Relaxed structures: F-43m BeTe(110) on I4/mmm Ba2ZrO4(001)

3 cells of BeTe(110) on 4 of Ba2ZrO4(001), with [001] along [1-10]; the film is strained by +4.8% and −1.2% in the plane and −1.1% along its normal. The learned potential PET-MAD placed the film on the substrate, for up to three pairs of terminations. DFT then relaxed up to 6 Å on each side of the interface, with the rest of the substrate held and the rest of the film rigid, and the same atoms of each slab alone.

The interface (24 Ba, 30 Be, 48 O, 30 Te and 12 Zr atoms), relaxed in r2SCAN+rVV10:
144
Lattice="4.1816 4.1816 0 -8.3632 8.3632 0 0 0 51.84" pbc="T T F"
O -0.012 4.186 6.759
O 4.17 4.186 6.759
O -4.193 8.367 6.759
O -0.012 8.367 6.759
Ba -2.087 2.093 6.877
Ba 2.094 2.093 6.877
Ba -6.269 6.275 6.877
Ba -2.087 6.275 6.877
Zr -0.003 0.002 8.823
O -0.007 2.093 8.829
Zr -4.185 4.184 8.823
O -2.095 4.179 8.826
Zr -0.003 4.184 8.823
O 2.086 4.179 8.826
O -4.188 6.275 8.829
O -0.007 6.275 8.829
O -6.277 8.36 8.826
Zr -4.185 8.366 8.823
O -2.095 8.36 8.826
O -4.188 10.457 8.829
Ba 2.088 2.091 10.831
Ba -2.094 6.273 10.831
Ba 2.088 6.273 10.831
Ba -2.094 10.454 10.831
O -0.005 0.008 10.973
O -4.187 4.19 10.973
O -0.005 4.19 10.973
O -4.187 8.371 10.973
O -2.091 2.091 13.436
O 2.091 2.091 13.436
O -6.272 6.272 13.436
O -2.091 6.272 13.436
Ba 0 0 13.572
Ba -4.182 4.182 13.572
Ba 0 4.182 13.572
Ba -4.182 8.363 13.572
Zr -2.091 2.091 15.555
O 0 2.091 15.555
Zr 2.091 2.091 15.555
O -2.091 4.182 15.555
O 2.091 4.182 15.555
Zr -6.272 6.272 15.555
O -4.182 6.272 15.555
Zr -2.091 6.272 15.555
O 0 6.272 15.555
O -6.272 8.363 15.555
O -2.091 8.363 15.555
O -4.182 10.454 15.555
Ba 0 0 17.537
Ba -4.182 4.182 17.537
Ba 0 4.182 17.537
Ba -4.182 8.363 17.537
O -2.091 2.091 17.673
O 2.091 2.091 17.673
O -6.272 6.272 17.673
O -2.091 6.272 17.673
O -3.969 8.318 20.146
O -4.274 12.425 20.055
O -0.043 4.391 20.161
Ba 2.122 2.128 20.267
Ba -2.085 6.265 20.319
Ba 2.065 6.254 20.281
O -0.054 8.27 20.278
Ba -2.106 10.426 20.277
O -0.01 2.101 21.997
O -6.254 8.348 22.01
Zr 0.023 0.023 22.172
Zr 0.007 4.176 22.325
O 2.1 4.205 22.267
O -4.161 6.233 22.339
Zr -4.184 8.367 22.296
Zr -0.001 8.35 22.3
O -4.162 10.455 22.274
O -2.12 4.187 22.386
O -2.066 8.349 22.537
O -0.02 6.289 22.582
O -8.165 8.549 24.195
Ba -1.896 2.006 24.278
O 0.011 3.795 24.293
Ba -6.343 6.451 24.258
O -4.485 8.298 24.283
Ba -6.27 10.435 24.315
Ba -2.162 6.286 24.379
O -4.069 4.354 24.785
Be -0.12 8.288 26.209
Te 0.598 6.19 27.302
Te -2.214 9.016 27.313
Te 3.467 3.518 27.378
Be -6.855 7.069 27.947
Be -1.351 1.554 27.954
Te -2.806 5.602 29.211
Be 2.424 2.471 29.366
Te 0.004 2.889 29.36
Be -0.437 5.352 29.375
Be -3.057 7.971 29.376
Te -5.52 8.416 29.36
Be -3.783 4.625 31.241
Be -1.059 1.793 31.334
Te 3.488 3.532 31.32
Te 0.701 6.346 31.313
Be -6.615 7.348 31.333
Te -2.062 9.108 31.314
Be 2.451 2.495 33.277
Te 0.012 2.843 33.277
Be -0.337 5.282 33.277
Te -2.776 5.631 33.277
Be -3.124 8.07 33.277
Te -5.564 8.419 33.277
Be -1.034 1.798 35.251
Te 3.497 3.54 35.251
Be -3.821 4.586 35.251
Te 0.709 6.328 35.251
Be -6.609 7.373 35.251
Te -2.079 9.116 35.251
Be 2.451 2.495 37.224
Te 0.012 2.843 37.224
Be -0.337 5.282 37.224
Te -2.776 5.631 37.224
Be -3.124 8.07 37.224
Te -5.564 8.419 37.224
Be -1.034 1.798 39.198
Te 3.497 3.54 39.198
Be -3.821 4.586 39.198
Te 0.709 6.328 39.198
Be -6.609 7.373 39.198
Te -2.079 9.116 39.198
Be 2.445 2.493 41.151
Te 0.005 2.839 41.165
Be -0.342 5.281 41.151
Te -2.783 5.627 41.165
Be -3.13 8.069 41.151
Te -5.571 8.414 41.165
Te 3.503 3.553 43.122
Te 0.715 6.34 43.122
Te -2.073 9.128 43.122
Be -1.032 1.807 43.179
Be -3.82 4.595 43.179
Be -6.608 7.383 43.179
Be 2.162 2.209 44.574
Be -0.626 4.997 44.574
Be -3.414 7.785 44.574
Te -0.046 2.789 45.199
Te -2.834 5.577 45.199
Te -5.622 8.365 45.199

The strained slab of F-43m BeTe(110) alone (30 Be and 30 Te atoms), relaxed in r2SCAN+rVV10:
60
Lattice="4.1816 4.1816 0 -8.3632 8.3632 0 0 0 32" pbc="T T F"
Te 3.439 3.467 7.039
Te 0.652 6.256 7.04
Te -2.136 9.043 7.037
Be -1.322 1.495 7.665
Be -4.11 4.282 7.667
Be -6.899 7.069 7.664
Be 2.452 2.487 9.06
Te 0.019 2.839 9.116
Be -0.333 5.275 9.06
Te -2.768 5.626 9.115
Be -3.121 8.062 9.06
Te -5.56 8.413 9.116
Be -1.039 1.78 11.087
Te 3.49 3.52 11.073
Be -3.826 4.567 11.087
Te 0.703 6.308 11.075
Be -6.615 7.355 11.089
Te -2.084 9.095 11.074
Be 2.453 2.479 13.041
Te 0.014 2.827 13.041
Be -0.335 5.267 13.041
Te -2.774 5.615 13.041
Be -3.123 8.055 13.041
Te -5.562 8.403 13.041
Be -1.032 1.782 15.015
Te 3.498 3.524 15.015
Be -3.82 4.57 15.015
Te 0.71 6.312 15.015
Be -6.607 7.357 15.015
Te -2.077 9.1 15.015
Be 2.453 2.479 16.988
Te 0.014 2.827 16.988
Be -0.335 5.267 16.988
Te -2.774 5.615 16.988
Be -3.123 8.055 16.988
Te -5.562 8.403 16.988
Be -1.032 1.782 18.962
Te 3.498 3.524 18.962
Be -3.82 4.57 18.962
Te 0.71 6.312 18.962
Be -6.607 7.357 18.962
Te -2.077 9.1 18.962
Be 2.447 2.477 20.916
Te 0.006 2.823 20.929
Be -0.341 5.265 20.916
Te -2.781 5.611 20.929
Be -3.128 8.053 20.916
Te -5.569 8.399 20.929
Be -1.03 1.791 22.943
Te 3.505 3.537 22.886
Be -3.818 4.579 22.943
Te 0.717 6.324 22.886
Be -6.606 7.367 22.943
Te -2.071 9.112 22.886
Be 2.163 2.194 24.337
Be -0.624 4.981 24.337
Be -3.412 7.769 24.337
Te -0.044 2.773 24.963
Te -2.832 5.561 24.963
Te -5.62 8.349 24.963
